Relaxed point defects in HgMgTe2 (R-3m)

Each is one defect in a periodic cell, named by the atoms that it adds and removes. Nearby atoms may have rearranged, and its site needn't be the most stable one. Unless it was free, the lattice is the bulk crystal's, which may come from another functional.

One Hg vacancy (Hg15Mg16Te32), relaxed in r2SCAN+rVV10:
63
Lattice="8.9403 -5.1617 -8.1225 0 10.3234 -8.1225 17.8807 10.3234 -8.1225" pbc="T T T"
Mg 22.345 10.299 -20.257
Mg 24.398 14.072 -20.057
Te 17.879 12.937 -18.959
Te 15.667 9.024 -18.858
Te 20.092 9.024 -18.858
Te 24.584 9.057 -18.787
Te 22.199 12.843 -18.803
Te 20.154 16.816 -18.835
Hg 17.879 12.951 -16.335
Hg 17.879 5.334 -16.185
Hg 15.699 9.04 -16.22
Hg 20.06 9.04 -16.22
Hg 13.453 12.877 -16.183
Hg 22.306 12.877 -16.183
Te 17.879 12.903 -13.721
Te 13.335 5.163 -13.608
Te 17.879 5.23 -13.575
Te 22.424 5.163 -13.608
Te 11.117 8.97 -13.635
Te 15.66 9.076 -13.582
Te 20.099 9.076 -13.582
Te 13.387 12.912 -13.573
Te 15.67 16.789 -13.565
Mg 15.641 3.925 -12.215
Mg 20.117 3.925 -12.215
Mg 13.373 7.776 -12.226
Mg 11.17 11.596 -12.218
Mg 15.659 11.728 -12.161
Mg 13.413 -0.024 -12.135
Mg 17.879 7.771 -12.104
Mg 17.879 15.362 -12.142
Mg 8.939 7.987 -11.974
Mg 11.361 3.749 -11.935
Te 8.939 2.602 -10.819
Te 6.769 6.403 -10.797
Te 11.109 6.403 -10.797
Te 11.175 -1.266 -10.664
Te 13.56 2.52 -10.681
Te 15.605 6.492 -10.712
Te 4.463 10.327 -10.75
Te 13.415 10.327 -10.75
Te 8.939 10.484 -10.68
Te 17.879 10.454 -10.739
Hg 8.939 2.668 -8.17
Hg 6.777 6.334 -8.152
Hg 11.101 6.334 -8.152
Te 8.939 -4.39 -8.068
Hg 7.174 -2 -8.113
Hg 10.704 -2 -8.113
Hg 2.278 6.499 -8.078
Hg 15.6 6.499 -8.078
Hg 4.376 10.302 -8.123
Hg 13.502 10.302 -8.123
Te 6.761 -1.353 -5.512
Te 4.491 2.588 -5.45
Te 8.939 2.598 -5.537
Te 6.692 6.462 -5.523
Te 11.186 6.462 -5.523
Te 2.208 6.465 -5.443
Mg 4.505 -2.548 -4.103
Mg 6.708 1.272 -4.096
Mg 8.939 5.167 -4.074
Mg 2.219 1.404 -4.038
